Relaxed surfaces of SnTmPd2 (Fm-3m)

Miller indices refer to the conventional cell with roughly a = 6.7 Å. A slab's termination, or an adsorbate's site, needn't be the most stable one. Unless it was free, the lattice is the bulk crystal's, which may come from another functional.

A (110) slab (14 Pd, 7 Sn and 7 Tm atoms), relaxed in r2SCAN:
28
Lattice="4.7231 0 0 0 6.6795 0 0 0 29.4693" pbc="T T F"
Tm 0 3.34 7.526
Sn 0 0 7.603
Pd 2.362 1.566 7.786
Pd 2.362 5.113 7.786
Pd 0 1.782 9.876
Sn 2.362 3.34 9.94
Pd 0 4.897 9.876
Tm 2.362 0 10.047
Sn 0 0 12.349
Tm 0 3.34 12.337
Pd 2.362 1.656 12.409
Pd 2.362 5.023 12.409
Tm 2.362 0 14.735
Pd 0 1.726 14.735
Sn 2.362 3.34 14.735
Pd 0 4.954 14.735
Sn 0 0 17.12
Pd 2.362 1.656 17.06
Tm 0 3.34 17.132
Pd 2.362 5.023 17.06
Tm 2.362 0 19.423
Sn 2.362 3.34 19.529
Pd 0 1.782 19.593
Pd 0 4.897 19.593
Pd 2.362 1.566 21.683
Pd 2.362 5.113 21.683
Sn 0 0 21.866
Tm 0 3.34 21.944

A (331) slab (28 Pd, 14 Sn and 14 Tm atoms), relaxed in r2SCAN:
56
Lattice="9.4462 0 0 2.3615 10.2937 0 0 0 26.0266" pbc="T T F"
Tm 4.72 3.097 7.827
Pd 2.48 1.474 8.312
Pd 6.956 1.463 8.323
Sn 9.432 0.02 8.451
Sn 7.086 10.218 8.478
Pd 9.471 8.823 9.013
Pd 4.688 8.867 9.009
Tm 2.39 7.111 9.094
Tm 7.045 7.059 9.148
Pd 9.435 2.585 9.312
Pd 4.703 5.372 9.434
Sn 2.319 3.877 9.736
Pd 9.439 5.538 9.658
Sn 7.107 3.873 9.792
Pd 4.721 2.151 10.397
Tm 7.242 0.677 10.849
Tm 2.201 0.681 10.851
Pd 7.083 9.179 11.08
Pd 2.364 9.083 11.18
Sn 4.749 7.584 11.451
Sn 9.422 7.591 11.452
Pd 2.339 6.008 11.743
Pd 7.112 6.102 11.912
Tm 9.442 4.23 12.101
Tm 4.733 4.453 12.176
Pd 2.441 2.936 12.574
Pd 7.015 2.896 12.592
Sn 4.712 1.057 12.946
Sn 9.458 1.111 13.081
Pd 9.516 9.564 13.435
Pd 4.644 9.525 13.453
Tm 2.352 8.008 13.851
Tm 7.089 8.231 13.926
Pd 9.419 6.359 14.115
Pd 4.745 6.453 14.283
Sn 2.335 4.877 14.576
Sn 7.109 4.87 14.574
Pd 4.721 3.378 14.846
Pd 9.448 3.282 14.947
Tm 2.522 1.486 15.176
Tm 6.927 1.49 15.178
Pd 9.448 0.016 15.63
Sn 9.424 8.588 16.235
Sn 4.766 8.584 16.291
Pd 7.092 6.922 16.368
Pd 2.381 7.089 16.593
Pd 7.096 9.876 16.715
Tm 4.695 5.349 16.933
Tm 9.486 5.402 16.878
Pd 2.396 3.594 17.017
Pd 7.06 3.638 17.013
Sn 9.445 2.243 17.548
Sn 4.737 2.147 17.576
Pd 2.243 0.693 17.715
Pd 7.213 0.704 17.703
Tm 2.365 9.364 18.199

A (111) slab (16 Pd, 8 Sn and 8 Tm atoms), relaxed in r2SCAN:
32
Lattice="4.7231 0 0 0 8.1806 0 0 0 30.7256" pbc="T T F"
Sn 0 8.16 7.818
Pd 0 2.562 8.842
Pd 2.362 6.991 8.783
Tm 0 5.371 9.417
Tm 2.362 1.401 9.507
Pd 2.362 4.105 10.497
Pd 0 8.016 10.66
Sn 0 2.706 11.53
Sn 2.362 6.777 11.499
Pd 2.362 1.364 12.394
Pd 0 5.437 12.37
Tm 2.362 4.079 13.392
Tm 0 8.172 13.459
Pd 2.362 6.796 14.418
Pd 0 2.729 14.468
Sn 2.362 1.368 15.37
Sn 0 5.45 15.356
Pd 0 0.021 16.307
Pd 2.362 4.089 16.257
Tm 0 2.738 17.334
Tm 2.362 6.826 17.266
Pd 0 5.453 18.331
Pd 2.362 1.381 18.355
Sn 0 0.04 19.227
Sn 2.362 4.112 19.196
Pd 2.362 6.982 20.065
Pd 0 2.713 20.229
Tm 0 5.416 21.219
Tm 2.362 1.446 21.308
Pd 2.362 4.255 21.884
Pd 0 8.007 21.943
Sn 2.362 6.838 22.908

A (211) slab (16 Pd, 8 Sn and 8 Tm atoms), relaxed in r2SCAN:
32
Lattice="4.7231 0 0 0 11.5692 0 0 0 24.8441" pbc="T T F"
Tm 0 5.701 7.75
Sn 0 11.52 7.783
Pd 0 2.787 7.907
Pd 0 8.685 7.979
Pd 2.362 10.454 8.77
Tm 2.362 1.775 8.868
Pd 2.362 4.729 8.879
Sn 2.362 7.632 8.877
Sn 0 3.78 10.415
Pd 0 6.66 10.35
Tm 0 9.609 10.451
Pd 0 0.938 10.651
Pd 2.362 2.74 11.523
Tm 2.362 5.651 11.641
Pd 2.362 8.477 11.642
Sn 2.362 11.477 11.68
Tm 0 2.061 13.203
Sn 0 7.805 13.164
Pd 0 10.804 13.202
Pd 0 4.973 13.321
Pd 2.362 6.775 14.194
Sn 2.362 3.933 14.43
Tm 2.362 9.673 14.393
Pd 2.362 1.052 14.494
Sn 0 0.081 15.967
Pd 0 2.984 15.966
Tm 0 5.938 15.976
Pd 0 8.828 16.074
Pd 2.362 4.926 16.937
Pd 2.362 10.597 16.865
Tm 2.362 2.012 17.094
Sn 2.362 7.762 17.061
